Relaxed crystal structures

K2NaAlF6 (Fm-3m), relaxed in PBE0:
{"group": "Fm-3m", "cell": {"a": 8.164}, "sites": [["K", "8c", 0.25, 0.25, 0.25], ["Na", "4a", 0, 0, 0], ["Al", "4b", 0.5, 0.5, 0.5], ["F", "24e", 0.2777, 0, 0]]}

K2LiAlF6 (Fm-3m), relaxed in PBE0:
{"group": "Fm-3m", "cell": {"a": 7.883}, "sites": [["K", "8c", 0.25, 0.25, 0.25], ["Li", "4a", 0, 0, 0], ["Al", "4b", 0.5, 0.5, 0.5], ["F", "24e", 0.2689, 0, 0]]}

Na2LiAlF6 (Fm-3m), relaxed in PBE0:
{"group": "Fm-3m", "cell": {"a": 7.545}, "sites": [["Na", "8c", 0.25, 0.25, 0.25], ["Li", "4a", 0, 0, 0], ["Al", "4b", 0.5, 0.5, 0.5], ["F", "24e", 0.262, 0, 0]]}

Rb2LiAlF6 (Fm-3m), relaxed in PBE0:
{"group": "Fm-3m", "cell": {"a": 8.136}, "sites": [["Rb", "8c", 0.25, 0.25, 0.25], ["Li", "4a", 0, 0, 0], ["Al", "4b", 0.5, 0.5, 0.5], ["F", "24e", 0.2746, 0, 0]]}

Li3AlF6 (Fm-3m), relaxed in PBE0:
{"group": "Fm-3m", "cell": {"a": 7.423}, "sites": [["Li", "8c", 0.25, 0.25, 0.25], ["Li", "4a", 0, 0, 0], ["Al", "4b", 0.5, 0.5, 0.5], ["F", "24e", 0.2596, 0, 0]]}

Li3AlF6 (R3), relaxed in PBE0:
{"group": "R3", "cell": {"a": 4.915, "c": 13.416}, "sites": [["Al", "3a", 0, 0, 0], ["Li", "3a", 0, 0, 0.3045], ["Li", "3a", 0, 0, 0.5144], ["Li", "3a", 0, 0, 0.7934], ["F", "9b", 0.0256, 0.3204, 0.0719], ["F", "9b", 0.2974, 0.2875, 0.9163]]}

Cs2LiAlF6 (Fm-3m), relaxed in PBE0:
{"group": "Fm-3m", "cell": {"a": 8.531}, "sites": [["Cs", "8c", 0.25, 0.25, 0.25], ["Li", "4a", 0, 0, 0], ["Al", "4b", 0.5, 0.5, 0.5], ["F", "24e", 0.2839, 0, 0]]}
